Relaxed structures from a DFT study of Ge on Nb's site at the coherent twin boundary on (112) in Nb (Im-3m)

They can include metastable forms and reference structures, such as a clean host or a free molecule. Learned potentials proposed many of the starting structures, and made any amorphous part.

A guest at one site (GeNb155), relaxed in r2SCAN with the slip held:
156
Lattice="0 -9.3442 0 8.5832 4.6721 0 0 0 35.1298" pbc="T T T"
Nb 0.505 -7.008 0.663
Nb 3.361 -7.008 0.672
Nb 0.52 -2.336 0.668
Nb 3.376 -2.336 0.667
Nb 6.228 -2.336 0.667
Nb 6.23 2.336 0.667
Nb 2.415 -4.676 2.014
Nb 5.278 -4.682 2.015
Nb 8.142 -4.677 2.007
Nb 2.415 0.004 2.014
Nb 5.278 0.01 2.015
Nb 8.142 0.005 2.007
Nb 7.166 -2.336 3.332
Nb 1.439 -7.008 3.381
Nb 1.469 -2.336 3.366
Nb 4.335 -2.336 3.357
Nb 4.309 2.336 3.367
Nb 7.172 2.336 3.367
Nb 0.484 -4.666 4.709
Nb 3.346 -4.685 4.733
Nb 6.209 -4.678 4.725
Nb 0.484 -0.006 4.709
Nb 3.346 0.013 4.733
Nb 6.209 0.006 4.725
Nb 2.411 -2.336 6.014
Nb 8.069 -2.336 6.045
Nb 8.108 2.336 6.048
Nb 2.346 -7.008 6.108
Nb 5.241 -2.336 6.05
Nb 5.208 2.336 6.084
Nb 1.42 -4.67 7.371
Nb 4.284 -4.674 7.407
Nb 7.145 -4.684 7.377
Nb 1.42 -0.002 7.371
Nb 4.284 0.001 7.407
Nb 7.145 0.012 7.377
Ge 0.526 -7.008 8.671
Nb 0.595 -2.336 8.742
Nb 3.392 -7.008 8.799
Nb 3.387 -2.336 8.753
Nb 6.291 -2.336 8.758
Nb 6.347 2.336 8.764
Nb 2.04 -4.739 10.091
Nb 4.899 -4.669 10.117
Nb 7.762 -4.613 10.086
Nb 7.762 -0.059 10.086
Nb 4.899 -0.003 10.117
Nb 2.04 0.067 10.091
Nb 0.058 -7.008 11.439
Nb 0.033 -2.336 11.469
Nb 2.881 -2.336 11.501
Nb 5.73 -2.336 11.494
Nb 5.786 2.336 11.489
Nb 2.968 -7.008 11.572
Nb 0.963 -4.705 12.8
Nb 3.833 -4.661 12.827
Nb 6.71 -4.652 12.802
Nb 0.963 0.033 12.8
Nb 3.833 -0.012 12.827
Nb 6.71 -0.02 12.802
Nb 7.673 2.336 14.146
Nb 1.94 -7.008 14.172
Nb 1.921 -2.336 14.15
Nb 4.784 -2.336 14.169
Nb 7.651 -2.336 14.193
Nb 4.828 2.336 14.174
Nb 0.03 -4.68 15.506
Nb 2.891 -4.674 15.517
Nb 5.757 -4.666 15.519
Nb 0.03 0.008 15.506
Nb 2.891 0.002 15.517
Nb 5.757 -0.006 15.519
Nb 0.989 -7.008 16.868
Nb 3.855 -7.008 16.877
Nb 0.969 -2.336 16.86
Nb 3.829 -2.336 16.87
Nb 6.694 -2.336 16.874
Nb 6.7 2.336 16.861
Nb 1.923 -4.672 18.214
Nb 4.783 -4.672 18.226
Nb 7.644 -4.672 18.217
Nb 1.923 -0.001 18.214
Nb 4.783 -0.001 18.226
Nb 7.644 0 18.217
Nb 0.008 -7.008 19.565
Nb 2.866 -7.008 19.562
Nb 2.863 -2.336 19.558
Nb 5.73 -2.336 19.563
Nb 5.725 2.336 19.572
Nb 8.581 2.336 19.559
Nb 0.956 -4.67 20.916
Nb 3.817 -4.671 20.921
Nb 6.68 -4.672 20.921
Nb 0.956 -0.002 20.916
Nb 3.817 -0.001 20.921
Nb 6.68 -0.001 20.921
Nb 1.914 -7.008 22.274
Nb 1.912 -2.336 22.27
Nb 4.776 -2.336 22.273
Nb 7.638 -2.336 22.275
Nb 4.773 2.336 22.278
Nb 7.634 2.336 22.275
Nb 0.028 -4.671 23.617
Nb 2.888 -4.67 23.617
Nb 5.75 -4.671 23.62
Nb 0.028 -0.001 23.617
Nb 2.888 -0.002 23.617
Nb 5.75 -0.001 23.62
Nb 0.975 -7.008 24.94
Nb 3.835 -7.008 24.94
Nb 0.973 -2.336 24.939
Nb 3.834 -2.336 24.94
Nb 6.696 -2.336 24.943
Nb 6.696 2.336 24.943
Nb 1.818 -4.672 26.325
Nb 4.68 -4.671 26.325
Nb 7.541 -4.671 26.325
Nb 1.818 0 26.325
Nb 4.68 -0.001 26.325
Nb 7.541 -0.001 26.325
Nb 0.403 -7.008 27.688
Nb 3.266 -7.008 27.687
Nb 0.402 -2.336 27.689
Nb 3.262 -2.336 27.691
Nb 6.123 -2.336 27.691
Nb 6.125 2.336 27.691
Nb 2.426 -4.672 29.07
Nb 5.286 -4.672 29.071
Nb 8.148 -4.672 29.069
Nb 2.426 0 29.07
Nb 5.286 -0.001 29.071
Nb 8.148 -0.001 29.069
Nb 1.485 -7.008 30.392
Nb 1.484 -2.336 30.396
Nb 4.345 -2.336 30.397
Nb 7.206 -2.336 30.396
Nb 4.347 2.336 30.394
Nb 7.207 2.336 30.395
Nb 0.511 -4.672 31.739
Nb 3.372 -4.672 31.741
Nb 6.232 -4.673 31.74
Nb 0.511 0 31.739
Nb 3.372 0 31.741
Nb 6.232 0.001 31.74
Nb 2.413 -7.008 33.094
Nb 2.419 -2.336 33.096
Nb 5.276 -2.336 33.096
Nb 8.135 -2.336 33.093
Nb 5.276 2.336 33.094
Nb 8.139 2.336 33.095
Nb 1.461 -4.672 34.447
Nb 7.184 -4.677 34.447
Nb 1.461 0 34.447
Nb 7.184 0.005 34.447
Nb 4.32 -4.678 34.45
Nb 4.32 0.006 34.45

A guest at one site (GeNb155), relaxed in r2SCAN with the slip held:
156
Lattice="0 -9.3442 0 8.5832 4.6721 0 0 0 35.1298" pbc="T T T"
Nb 0.484 -7.003 0.657
Nb 3.344 -7.011 0.658
Nb 0.484 -2.341 0.657
Nb 3.344 -2.333 0.658
Nb 6.201 -2.324 0.67
Nb 6.201 2.324 0.67
Nb 2.413 -4.672 1.994
Nb 5.275 -4.672 1.992
Nb 8.114 -4.672 1.978
Nb 2.411 0 2.026
Nb 5.273 0 2.021
Nb 8.12 0 2.024
Nb 1.457 -6.998 3.349
Nb 1.457 -2.346 3.349
Nb 4.324 -2.337 3.38
Nb 7.185 -2.339 3.39
Nb 4.324 2.337 3.38
Nb 7.185 2.339 3.39
Nb 0.49 0 4.638
Nb 0.521 -4.672 4.724
Nb 3.413 -4.672 4.676
Nb 6.259 -4.672 4.724
Nb 6.206 0 4.748
Nb 3.33 0 4.763
Nb 2.429 -6.964 6.031
Nb 2.429 -2.38 6.031
Nb 5.298 -2.362 6.087
Nb 8.167 -2.357 6.067
Nb 5.298 2.362 6.087
Nb 8.167 2.357 6.067
Ge 1.521 0 7.214
Nb 1.476 -4.672 7.366
Nb 4.32 -4.672 7.39
Nb 4.341 0 7.377
Nb 7.238 0 7.388
Nb 7.294 -4.672 7.478
Nb 0.618 -7.055 8.744
Nb 0.618 -2.289 8.744
Nb 3.465 -7.001 8.751
Nb 3.465 -2.343 8.751
Nb 6.327 -2.342 8.781
Nb 6.327 2.342 8.781
Nb 1.886 0 10.044
Nb 1.98 -4.672 10.095
Nb 4.859 0 10.085
Nb 7.734 0 10.119
Nb 4.794 -4.672 10.177
Nb 7.558 -4.672 10.276
Nb 2.8 -7.064 11.466
Nb 2.8 -2.28 11.466
Nb 5.67 -2.318 11.51
Nb 8.55 -2.339 11.479
Nb 5.67 2.318 11.51
Nb 8.55 2.339 11.479
Nb 0.929 -4.672 12.813
Nb 3.766 -4.672 12.827
Nb 0.929 0 12.821
Nb 3.793 0 12.8
Nb 6.655 0 12.834
Nb 6.622 -4.672 12.866
Nb 1.918 -7.018 14.156
Nb 1.918 -2.326 14.156
Nb 4.767 -2.317 14.166
Nb 7.641 -2.325 14.176
Nb 4.767 2.317 14.166
Nb 7.641 2.325 14.176
Nb 0.027 -4.672 15.519
Nb 2.889 -4.672 15.493
Nb 5.75 -4.672 15.511
Nb 0.025 0 15.527
Nb 2.879 0 15.515
Nb 5.745 0 15.53
Nb 0.994 -7.007 16.872
Nb 3.853 -7.01 16.864
Nb 0.994 -2.338 16.872
Nb 3.853 -2.335 16.864
Nb 6.717 -2.335 16.878
Nb 6.717 2.335 16.878
Nb 1.951 -4.672 18.206
Nb 4.81 -4.672 18.21
Nb 7.673 -4.672 18.222
Nb 1.947 0 18.222
Nb 4.807 0 18.218
Nb 7.672 0 18.221
Nb 0.045 -7.006 19.566
Nb 2.904 -7.005 19.556
Nb 0.045 -2.338 19.566
Nb 2.904 -2.339 19.556
Nb 5.765 -2.336 19.561
Nb 5.765 2.336 19.561
Nb 1.003 -4.672 20.918
Nb 3.863 -4.672 20.911
Nb 6.724 -4.672 20.913
Nb 1.005 0 20.92
Nb 3.865 0 20.914
Nb 6.725 0 20.918
Nb 1.959 -7.008 22.271
Nb 1.959 -2.337 22.271
Nb 4.819 -2.337 22.269
Nb 7.68 -2.336 22.273
Nb 4.819 2.337 22.269
Nb 7.68 2.336 22.273
Nb 0.07 -4.672 23.617
Nb 2.931 -4.672 23.613
Nb 5.793 -4.672 23.614
Nb 0.071 0 23.616
Nb 2.932 0 23.614
Nb 5.792 0 23.615
Nb 1.011 -7.007 24.943
Nb 3.873 -7.007 24.941
Nb 1.011 -2.337 24.943
Nb 3.873 -2.337 24.941
Nb 6.733 -2.337 24.942
Nb 6.733 2.337 24.942
Nb 1.844 -4.672 26.321
Nb 4.706 -4.672 26.319
Nb 7.568 -4.672 26.321
Nb 1.844 0 26.322
Nb 4.706 0 26.319
Nb 7.567 0 26.32
Nb 0.385 -7.009 27.685
Nb 3.246 -7.008 27.683
Nb 0.385 -2.335 27.685
Nb 3.246 -2.337 27.683
Nb 6.106 -2.337 27.684
Nb 6.106 2.337 27.684
Nb 2.397 -4.672 29.072
Nb 5.258 -4.672 29.075
Nb 8.118 -4.672 29.074
Nb 2.399 0 29.067
Nb 5.26 0 29.069
Nb 8.12 0 29.071
Nb 1.449 -7.008 30.392
Nb 1.449 -2.336 30.392
Nb 4.311 -2.335 30.392
Nb 7.171 -2.335 30.394
Nb 4.311 2.335 30.392
Nb 7.171 2.335 30.394
Nb 0.472 -4.672 31.741
Nb 3.336 -4.672 31.736
Nb 6.197 -4.672 31.737
Nb 0.471 0 31.736
Nb 3.333 0 31.731
Nb 6.192 0 31.736
Nb 2.378 -7.009 33.084
Nb 2.378 -2.335 33.084
Nb 5.238 -2.333 33.091
Nb 8.101 -2.334 33.094
Nb 5.238 2.333 33.091
Nb 8.101 2.334 33.094
Nb 1.431 -4.672 34.446
Nb 4.293 -4.672 34.444
Nb 1.432 0 34.442
Nb 7.146 0 34.449
Nb 7.151 -4.672 34.459
Nb 4.284 0 34.454

A guest at one site (GeNb155), relaxed in r2SCAN with the slip held:
156
Lattice="0 -9.3442 0 8.5832 4.6721 0 0 0 35.1298" pbc="T T T"
Nb 0.495 -7.008 0.641
Nb 3.361 -7.008 0.684
Nb 0.506 -2.336 0.675
Nb 3.366 -2.336 0.667
Nb 6.227 -2.336 0.658
Nb 6.232 2.336 0.661
Nb 2.41 -4.674 2.014
Nb 5.272 -4.675 2.025
Nb 8.15 -4.66 2.024
Nb 2.41 0.002 2.014
Nb 5.272 0.003 2.025
Nb 8.15 -0.012 2.024
Nb 4.337 -2.336 3.325
Nb 1.461 -7.008 3.374
Nb 1.461 -2.336 3.378
Nb 7.187 -2.336 3.366
Nb 4.3 2.336 3.386
Nb 7.158 2.336 3.367
Nb 0.512 -4.692 4.722
Nb 3.358 -4.678 4.706
Nb 6.235 -4.665 4.718
Nb 0.512 0.02 4.722
Nb 3.358 0.005 4.706
Nb 6.235 -0.007 4.718
Nb 5.195 -2.336 6.031
Nb 5.249 2.336 6.041
Ge 2.404 -7.008 6.095
Nb 2.377 -2.336 6.053
Nb 8.115 -2.336 6.061
Nb 8.148 2.336 6.055
Nb 1.427 -4.661 7.369
Nb 4.256 -4.707 7.358
Nb 7.14 -4.674 7.363
Nb 1.427 -0.011 7.369
Nb 4.256 0.035 7.358
Nb 7.14 0.002 7.363
Nb 0.602 -7.008 8.71
Nb 3.442 -2.336 8.739
Nb 6.317 -2.336 8.734
Nb 6.306 2.336 8.746
Nb 3.493 -7.008 8.767
Nb 0.557 -2.336 8.792
Nb 2.018 -4.674 10.112
Nb 4.884 -4.668 10.098
Nb 7.755 -4.657 10.101
Nb 2.018 0.002 10.112
Nb 4.884 -0.004 10.098
Nb 7.755 -0.015 10.101
Nb 0.007 -7.008 11.494
Nb 2.876 -7.008 11.498
Nb 2.861 -2.336 11.485
Nb 5.732 -2.336 11.485
Nb 5.724 2.336 11.495
Nb 8.581 2.336 11.507
Nb 0.95 -4.676 12.82
Nb 3.818 -4.672 12.814
Nb 6.676 -4.664 12.816
Nb 0.95 0.004 12.82
Nb 3.818 0 12.814
Nb 6.676 -0.008 12.816
Nb 1.939 -7.008 14.158
Nb 1.93 -2.336 14.158
Nb 4.791 -2.336 14.153
Nb 7.652 -2.336 14.158
Nb 4.798 2.336 14.16
Nb 7.65 2.336 14.158
Nb 0.026 -4.675 15.516
Nb 2.888 -4.672 15.516
Nb 5.749 -4.67 15.514
Nb 0.026 0.003 15.516
Nb 2.888 0 15.516
Nb 5.749 -0.002 15.514
Nb 0.984 -7.008 16.871
Nb 3.844 -7.008 16.872
Nb 0.983 -2.336 16.869
Nb 3.842 -2.336 16.868
Nb 6.703 -2.336 16.872
Nb 6.705 2.336 16.869
Nb 1.93 -4.672 18.217
Nb 4.791 -4.671 18.216
Nb 7.652 -4.672 18.216
Nb 1.93 0 18.217
Nb 4.791 -0.001 18.216
Nb 7.652 0 18.216
Nb 0.016 -7.008 19.563
Nb 2.877 -7.008 19.564
Nb 0.016 -2.336 19.562
Nb 2.877 -2.336 19.565
Nb 5.738 -2.336 19.564
Nb 5.738 2.336 19.563
Nb 0.973 -4.672 20.919
Nb 3.834 -4.672 20.919
Nb 6.694 -4.672 20.918
Nb 0.973 0 20.919
Nb 3.834 0 20.919
Nb 6.694 0 20.918
Nb 1.929 -7.008 22.273
Nb 1.929 -2.336 22.274
Nb 4.791 -2.336 22.273
Nb 7.652 -2.336 22.273
Nb 4.789 2.336 22.274
Nb 7.651 2.336 22.274
Nb 0.041 -4.672 23.618
Nb 2.902 -4.672 23.619
Nb 5.764 -4.672 23.619
Nb 0.041 0 23.618
Nb 2.902 -0.001 23.619
Nb 5.764 0 23.619
Nb 0.984 -7.008 24.943
Nb 3.845 -7.008 24.943
Nb 0.985 -2.336 24.943
Nb 3.846 -2.336 24.944
Nb 6.706 -2.336 24.943
Nb 6.707 2.336 24.944
Nb 1.828 -4.673 26.325
Nb 4.689 -4.671 26.326
Nb 7.55 -4.672 26.326
Nb 1.828 0.001 26.325
Nb 4.689 -0.001 26.326
Nb 7.55 0 26.326
Nb 0.397 -7.008 27.691
Nb 3.258 -7.008 27.685
Nb 0.399 -2.336 27.689
Nb 3.258 -2.336 27.692
Nb 6.12 -2.336 27.692
Nb 6.119 2.336 27.689
Nb 2.417 -4.672 29.072
Nb 5.278 -4.672 29.074
Nb 8.139 -4.674 29.072
Nb 2.417 0 29.072
Nb 5.278 0 29.074
Nb 8.139 0.002 29.072
Nb 1.472 -7.008 30.395
Nb 1.472 -2.336 30.399
Nb 4.335 -2.336 30.4
Nb 7.198 -2.336 30.397
Nb 4.331 2.336 30.395
Nb 7.193 2.336 30.396
Nb 0.501 -4.67 31.74
Nb 3.36 -4.673 31.741
Nb 6.221 -4.676 31.741
Nb 0.501 -0.002 31.74
Nb 3.36 0.001 31.741
Nb 6.221 0.003 31.741
Nb 2.406 -7.008 33.1
Nb 2.411 -2.336 33.099
Nb 5.267 -2.336 33.094
Nb 8.124 -2.336 33.102
Nb 5.266 2.336 33.102
Nb 8.128 2.336 33.095
Nb 1.451 -4.672 34.452
Nb 4.309 -4.675 34.453
Nb 7.174 -4.677 34.455
Nb 1.451 0 34.452
Nb 4.309 0.003 34.453
Nb 7.174 0.005 34.455

A guest at one site (GeNb155), relaxed in r2SCAN with the slip held:
156
Lattice="0 -9.3442 0 8.5832 4.6721 0 0 0 35.1298" pbc="T T T"
Nb 0.518 -7.027 0.673
Nb 3.366 -7.004 0.656
Nb 0.518 -2.317 0.673
Nb 3.366 -2.34 0.656
Nb 6.238 -2.344 0.673
Nb 6.238 2.344 0.673
Nb 2.412 -4.672 2.001
Nb 5.231 -4.672 1.996
Nb 8.126 -4.672 2.006
Ge 2.415 0 2.005
Nb 5.282 0 2.001
Nb 8.177 0 2.015
Nb 4.289 -2.31 3.339
Nb 7.159 -2.329 3.347
Nb 4.289 2.31 3.339
Nb 7.159 2.329 3.347
Nb 1.447 -7.005 3.353
Nb 1.447 -2.339 3.353
Nb 0.474 -4.672 4.731
Nb 3.347 -4.672 4.685
Nb 6.233 -4.672 4.698
Nb 0.508 0 4.674
Nb 3.345 0 4.706
Nb 6.211 0 4.702
Nb 2.383 -7.009 6.039
Nb 2.383 -2.335 6.039
Nb 5.232 -2.329 6.028
Nb 8.109 -2.337 6.033
Nb 5.232 2.329 6.028
Nb 8.109 2.337 6.033
Nb 1.436 0 7.347
Nb 1.431 -4.672 7.369
Nb 4.295 -4.672 7.354
Nb 7.149 -4.672 7.369
Nb 4.297 0 7.388
Nb 7.15 0 7.375
Nb 0.595 -7.009 8.749
Nb 3.453 -7.006 8.748
Nb 0.595 -2.335 8.749
Nb 3.453 -2.338 8.748
Nb 6.315 -2.34 8.743
Nb 6.315 2.34 8.743
Nb 2.022 -4.672 10.112
Nb 4.887 -4.672 10.107
Nb 7.749 -4.672 10.11
Nb 2.027 0 10.109
Nb 4.893 0 10.11
Nb 7.751 0 10.112
Nb 0.008 -7.01 11.494
Nb 2.869 -7.009 11.494
Nb 0.008 -2.334 11.494
Nb 2.869 -2.336 11.494
Nb 5.73 -2.339 11.495
Nb 5.73 2.339 11.495
Nb 0.95 -4.672 12.818
Nb 3.814 -4.672 12.817
Nb 6.674 -4.672 12.819
Nb 0.954 0 12.817
Nb 3.816 0 12.82
Nb 6.673 0 12.817
Nb 1.928 -7.008 14.163
Nb 1.928 -2.336 14.163
Nb 4.789 -2.336 14.164
Nb 7.649 -2.337 14.163
Nb 4.789 2.336 14.164
Nb 7.649 2.337 14.163
Nb 0.025 -4.672 15.518
Nb 2.885 -4.672 15.518
Nb 5.747 -4.672 15.519
Nb 0.025 0 15.518
Nb 2.885 0 15.519
Nb 5.746 0 15.518
Nb 0.98 -7.008 16.873
Nb 3.842 -7.008 16.873
Nb 0.98 -2.336 16.873
Nb 3.842 -2.336 16.873
Nb 6.703 -2.336 16.873
Nb 6.703 2.336 16.873
Nb 1.929 -4.672 18.219
Nb 4.79 -4.672 18.219
Nb 7.651 -4.672 18.22
Nb 1.928 0 18.221
Nb 4.789 0 18.22
Nb 7.65 0 18.22
Nb 0.015 -7.008 19.567
Nb 2.876 -7.008 19.567
Nb 0.015 -2.336 19.567
Nb 2.876 -2.336 19.567
Nb 5.738 -2.336 19.567
Nb 5.738 2.336 19.567
Nb 0.972 -4.672 20.922
Nb 3.833 -4.672 20.922
Nb 6.694 -4.672 20.922
Nb 0.972 0 20.922
Nb 3.833 0 20.922
Nb 6.695 0 20.922
Nb 1.929 -7.008 22.277
Nb 1.929 -2.336 22.277
Nb 4.791 -2.336 22.278
Nb 7.651 -2.336 22.277
Nb 4.791 2.336 22.278
Nb 7.651 2.336 22.277
Nb 0.044 -4.672 23.622
Nb 2.905 -4.672 23.623
Nb 5.765 -4.672 23.622
Nb 0.042 0 23.623
Nb 2.904 0 23.62
Nb 5.766 0 23.622
Nb 0.987 -7.008 24.946
Nb 3.848 -7.009 24.947
Nb 0.987 -2.336 24.946
Nb 3.848 -2.335 24.947
Nb 6.71 -2.337 24.947
Nb 6.71 2.337 24.947
Nb 1.83 -4.672 26.331
Nb 4.691 -4.672 26.331
Nb 7.554 -4.672 26.332
Nb 1.83 0 26.325
Nb 4.691 0 26.329
Nb 7.551 0 26.327
Nb 0.4 -7.006 27.692
Nb 3.261 -7.01 27.694
Nb 0.4 -2.338 27.692
Nb 3.261 -2.334 27.694
Nb 6.121 -2.333 27.693
Nb 6.121 2.333 27.693
Nb 2.423 -4.672 29.076
Nb 5.282 -4.672 29.075
Nb 8.138 -4.672 29.084
Nb 2.421 0 29.077
Nb 5.282 0 29.084
Nb 8.144 0 29.076
Nb 1.477 -7.008 30.399
Nb 1.477 -2.336 30.399
Nb 4.337 -2.333 30.403
Nb 7.199 -2.332 30.404
Nb 4.337 2.333 30.403
Nb 7.199 2.332 30.404
Nb 3.366 -4.672 31.743
Nb 6.226 -4.672 31.739
Nb 0.492 0 31.722
Nb 6.23 0 31.74
Nb 0.504 -4.672 31.751
Nb 3.36 0 31.762
Nb 2.403 -7.008 33.098
Nb 2.403 -2.336 33.098
Nb 5.264 -2.333 33.114
Nb 8.14 -2.345 33.112
Nb 5.264 2.333 33.114
Nb 8.14 2.345 33.112
Nb 4.333 -4.672 34.417
Nb 1.458 0 34.446
Nb 1.458 -4.672 34.465
Nb 7.178 -4.672 34.452
Nb 4.296 0 34.479
Nb 7.15 0 34.455

A guest at one site (GeNb155), relaxed in r2SCAN with the slip held:
156
Lattice="0 -9.3442 0 8.5832 4.6721 0 0 0 35.1298" pbc="T T T"
Nb 3.317 -2.336 0.65
Ge 0.498 -7.008 0.657
Nb 3.368 -7.008 0.656
Nb 0.498 -2.336 0.657
Nb 6.211 -2.336 0.657
Nb 6.262 2.336 0.664
Nb 2.387 -4.692 1.984
Nb 5.254 -4.681 1.99
Nb 8.127 -4.677 2.003
Nb 2.387 0.02 1.984
Nb 5.254 0.009 1.99
Nb 8.127 0.005 2.003
Nb 1.445 -7.008 3.348
Nb 1.447 -2.336 3.335
Nb 4.335 -2.336 3.345
Nb 7.193 -2.336 3.314
Nb 4.308 2.336 3.348
Nb 7.157 2.336 3.38
Nb 0.499 -4.673 4.698
Nb 3.346 -4.681 4.685
Nb 6.224 -4.672 4.685
Nb 0.499 0.001 4.698
Nb 3.346 0.009 4.685
Nb 6.224 0 4.685
Nb 2.381 -2.336 6.038
Nb 5.235 -2.336 6.045
Nb 8.102 -2.336 6.027
Nb 5.24 2.336 6.046
Nb 8.103 2.336 6.047
Nb 2.387 -7.008 6.063
Nb 1.439 -4.672 7.368
Nb 4.3 -4.668 7.363
Nb 7.163 -4.672 7.365
Nb 1.439 0 7.368
Nb 4.3 -0.004 7.363
Nb 7.163 0 7.365
Nb 0.593 -7.008 8.747
Nb 3.456 -7.008 8.74
Nb 0.594 -2.336 8.749
Nb 3.455 -2.336 8.747
Nb 6.316 -2.336 8.74
Nb 6.316 2.336 8.75
Nb 2.026 -4.672 10.115
Nb 4.889 -4.67 10.112
Nb 7.748 -4.67 10.114
Nb 2.026 0 10.115
Nb 4.889 -0.002 10.112
Nb 7.748 -0.002 10.114
Nb 0.01 -7.008 11.495
Nb 2.871 -7.008 11.495
Nb 0.006 -2.336 11.495
Nb 2.87 -2.336 11.495
Nb 5.731 -2.336 11.495
Nb 5.729 2.336 11.496
Nb 0.952 -4.672 12.82
Nb 3.813 -4.672 12.821
Nb 6.673 -4.671 12.82
Nb 0.952 0 12.82
Nb 3.813 0 12.821
Nb 6.673 -0.001 12.82
Nb 1.928 -7.008 14.165
Nb 1.928 -2.336 14.165
Nb 4.788 -2.336 14.165
Nb 7.65 -2.336 14.166
Nb 4.788 2.336 14.165
Nb 7.65 2.336 14.165
Nb 0.024 -4.672 15.52
Nb 2.885 -4.672 15.52
Nb 5.746 -4.672 15.519
Nb 0.024 0 15.52
Nb 2.885 0 15.52
Nb 5.746 0 15.519
Nb 0.981 -7.008 16.875
Nb 3.842 -7.008 16.876
Nb 0.98 -2.336 16.874
Nb 3.842 -2.336 16.875
Nb 6.703 -2.336 16.875
Nb 6.703 2.336 16.875
Nb 1.928 -4.672 18.222
Nb 4.79 -4.672 18.222
Nb 7.651 -4.672 18.222
Nb 1.928 0 18.222
Nb 4.79 0 18.222
Nb 7.651 0 18.222
Nb 0.015 -7.008 19.568
Nb 2.876 -7.008 19.569
Nb 0.016 -2.336 19.569
Nb 2.876 -2.336 19.569
Nb 5.737 -2.336 19.568
Nb 5.737 2.336 19.569
Nb 0.972 -4.672 20.924
Nb 3.834 -4.672 20.924
Nb 6.694 -4.672 20.924
Nb 0.972 0 20.924
Nb 3.834 0 20.924
Nb 6.694 0 20.924
Nb 1.929 -7.008 22.278
Nb 1.93 -2.336 22.279
Nb 4.791 -2.336 22.278
Nb 7.652 -2.336 22.278
Nb 4.791 2.336 22.278
Nb 7.651 2.336 22.279
Nb 0.044 -4.672 23.624
Nb 2.906 -4.673 23.623
Nb 5.766 -4.672 23.623
Nb 0.044 0 23.624
Nb 2.906 0.001 23.623
Nb 5.766 0 23.623
Nb 0.986 -7.008 24.949
Nb 3.849 -7.008 24.949
Nb 0.99 -2.336 24.948
Nb 3.85 -2.336 24.948
Nb 6.708 -2.336 24.948
Nb 6.709 2.336 24.948
Nb 1.831 -4.674 26.33
Nb 4.69 -4.674 26.331
Nb 7.553 -4.672 26.329
Nb 1.831 0.002 26.33
Nb 4.69 0.002 26.331
Nb 7.553 0 26.329
Nb 0.403 -7.008 27.697
Nb 3.263 -7.008 27.704
Nb 0.402 -2.336 27.695
Nb 3.263 -2.336 27.694
Nb 6.123 -2.336 27.703
Nb 6.124 2.336 27.696
Nb 2.417 -4.672 29.079
Nb 5.279 -4.676 29.081
Nb 8.14 -4.672 29.076
Nb 2.417 0 29.079
Nb 5.279 0.004 29.081
Nb 8.14 0 29.076
Nb 1.477 -7.008 30.417
Nb 1.476 -2.336 30.397
Nb 4.34 -2.336 30.398
Nb 7.192 -2.336 30.381
Nb 4.344 2.336 30.399
Nb 7.198 2.336 30.406
Nb 0.497 -4.673 31.746
Nb 0.497 0.001 31.746
Nb 3.355 -4.672 31.759
Nb 6.233 -4.663 31.759
Nb 3.355 0 31.759
Nb 6.233 -0.009 31.759
Nb 2.386 -7.008 33.13
Nb 2.422 -2.336 33.064
Nb 5.271 -2.336 33.095
Nb 8.134 -2.336 33.095
Nb 5.244 2.336 33.099
Nb 8.132 2.336 33.108
Nb 1.452 -4.667 34.441
Nb 1.452 -0.005 34.441
Nb 4.325 -4.663 34.454
Nb 7.192 -4.652 34.46
Nb 4.325 -0.009 34.454
Nb 7.192 -0.02 34.46
